Relaxed structures: Hg0.6875Zn0.3125Te/Cd0.75Mg0.25Te on CdTe(110)

Each layer is strained to the substrate's lattice, and an alloy is one quasirandom cell.

Bulk Cd0.75Mg0.25Te, strained in its (110) plane (12 Cd, 4 Mg and 16 Te atoms), relaxed in r2SCAN+rVV10:
32
Lattice="9.232 0 0 0 13.056 0 0 0 9.1734" pbc="T T T"
Te 2.308 4.898 1.146
Te 6.922 4.903 1.144
Cd 0 6.54 1.139
Cd 4.614 6.539 1.138
Te 2.309 11.399 1.126
Te 6.922 11.417 1.145
Cd 0.005 13.045 1.148
Cd 4.609 13.054 1.147
Te 0.001 1.636 3.445
Cd 6.923 9.781 3.447
Te 4.615 1.616 3.468
Cd 2.314 3.265 3.453
Cd 6.918 3.266 3.451
Te 0.001 8.148 3.468
Te 4.614 8.144 3.466
Cd 2.308 9.791 3.453
Te 2.307 4.946 5.732
Te 6.922 4.948 5.732
Mg 4.615 6.521 5.735
Mg 9.23 6.521 5.736
Te 6.902 11.446 5.734
Cd 0.011 13.037 5.737
Mg 4.616 13.047 5.734
Te 2.34 11.426 5.767
Te -0.001 1.64 8.026
Te 4.616 1.619 7.999
Cd 2.314 3.266 8.012
Cd 6.917 3.267 8.013
Te 0.026 8.167 7.994
Te 4.587 8.163 7.994
Mg 2.308 9.782 8.025
Cd 6.922 9.772 8.018

A superlattice of the two layers (24 Cd, 22 Hg, 8 Mg, 64 Te and 10 Zn atoms), relaxed in r2SCAN:
128
Lattice="9.232 0 0 0 13.056 0 0 0 36.1071" pbc="T T T"
Hg 9.209 6.557 1.036
Te 2.3 4.927 1.113
Te 6.923 4.887 1.084
Hg 4.631 6.566 1.124
Te 2.304 11.389 1.058
Hg 4.638 12.992 1.07
Te 6.915 11.311 1.235
Hg 9.202 13.007 1.163
Te 4.61 1.61 3.344
Te 9.114 8.276 3.282
Hg 6.93 3.241 3.399
Hg 2.294 3.251 3.404
Te 4.723 8.225 3.447
Hg 2.314 9.76 3.385
Zn 6.915 9.779 3.417
Te 9.229 1.558 3.512
Te 2.425 5.103 5.569
Te 6.815 5.07 5.578
Zn 4.641 6.642 5.592
Hg 9.226 6.592 5.568
Te 7.034 11.344 5.595
Hg 4.644 12.91 5.571
Zn 9.207 12.965 5.605
Te 2.195 11.438 5.674
Te 9.223 1.556 7.695
Hg 6.932 3.238 7.743
Hg 2.294 3.26 7.742
Te 4.616 8.322 7.681
Te 4.615 1.62 7.782
Te 0.007 8.38 7.778
Zn 2.316 9.786 7.754
Zn 6.924 9.775 7.767
Te 2.318 11.311 9.923
Te 6.931 4.922 10.012
Te 2.298 4.957 10.017
Hg 4.631 6.61 9.977
Hg 9.215 6.593 9.98
Te 6.916 11.222 10.018
Hg 4.647 12.923 10.001
Hg 9.207 12.941 10.006
Te 0 1.529 12.341
Te 4.614 1.59 12.251
Hg 2.299 3.245 12.289
Hg 6.931 3.235 12.3
Te 4.726 8.225 12.337
Te 9.118 8.278 12.253
Hg 2.316 9.757 12.296
Zn 6.918 9.774 12.268
Te 7.037 11.35 14.432
Te 2.425 5.107 14.453
Te 6.814 5.066 14.486
Hg 9.223 6.595 14.531
Zn 4.642 6.65 14.482
Hg 4.648 12.912 14.492
Zn 9.208 12.972 14.466
Te 2.196 11.443 14.58
Te 9.227 1.577 16.541
Hg 2.296 3.265 16.613
Te 4.619 8.327 16.572
Zn 6.926 9.782 16.602
Te 4.613 1.632 16.703
Hg 6.932 3.248 16.653
Te 0.005 8.381 16.743
Zn 2.316 9.789 16.66
Cd 4.616 6.592 18.846
Te 2.318 11.319 18.837
Te 6.917 11.321 18.776
Cd 0.003 12.97 18.847
Te 2.304 4.943 18.909
Te 6.928 4.949 18.929
Cd 0.001 6.588 18.937
Cd 4.616 12.977 18.94
Te 0.002 1.606 21.127
Te 4.619 1.6 21.222
Cd 2.314 3.256 21.186
Cd 6.922 3.258 21.198
Te 4.618 8.135 21.221
Cd 2.313 9.78 21.208
Cd 6.922 9.781 21.158
Te 0 8.157 21.287
Te 6.896 11.451 23.448
Te 2.309 4.934 23.472
Te 6.925 4.937 23.482
Mg 0 6.5 23.512
Mg 4.617 6.503 23.48
Te 2.342 11.432 23.507
Cd 0.009 13.039 23.451
Mg 4.613 13.046 23.484
Te 4.618 1.612 25.74
Te 0.03 8.17 25.737
Te 4.585 8.161 25.723
Cd 6.922 9.772 25.737
Te 0.001 1.63 25.753
Cd 2.316 3.257 25.754
Cd 6.919 3.256 25.757
Mg 2.309 9.778 25.751
Cd 0.002 6.537 28.046
Cd 4.615 6.541 28.045
Te 2.31 11.387 28.023
Te 2.31 4.896 28.056
Te 6.923 4.903 28.051
Te 6.923 11.403 28.054
Cd 0.006 13.034 28.052
Cd 4.611 13.041 28.052
Cd 6.918 3.256 30.349
Te 0.001 1.625 30.354
Te 4.616 1.608 30.366
Cd 2.315 3.256 30.359
Te 0.001 8.144 30.371
Te 4.615 8.133 30.385
Cd 2.31 9.783 30.352
Cd 6.922 9.777 30.371
Te 2.305 4.929 32.645
Te 6.922 4.94 32.625
Mg -0.001 6.494 32.611
Mg 4.612 6.497 32.642
Mg 4.608 13.043 32.624
Te 2.34 11.429 32.655
Te 6.894 11.452 32.662
Cd 0.009 13.037 32.66
Te 0.024 8.184 34.816
Te 4.613 1.608 34.875
Cd 6.91 3.249 34.897
Cd 2.311 3.256 34.939
Te 4.584 8.166 34.881
Mg 2.305 9.775 34.895
Cd 6.919 9.774 34.946
Te 9.224 1.621 34.969
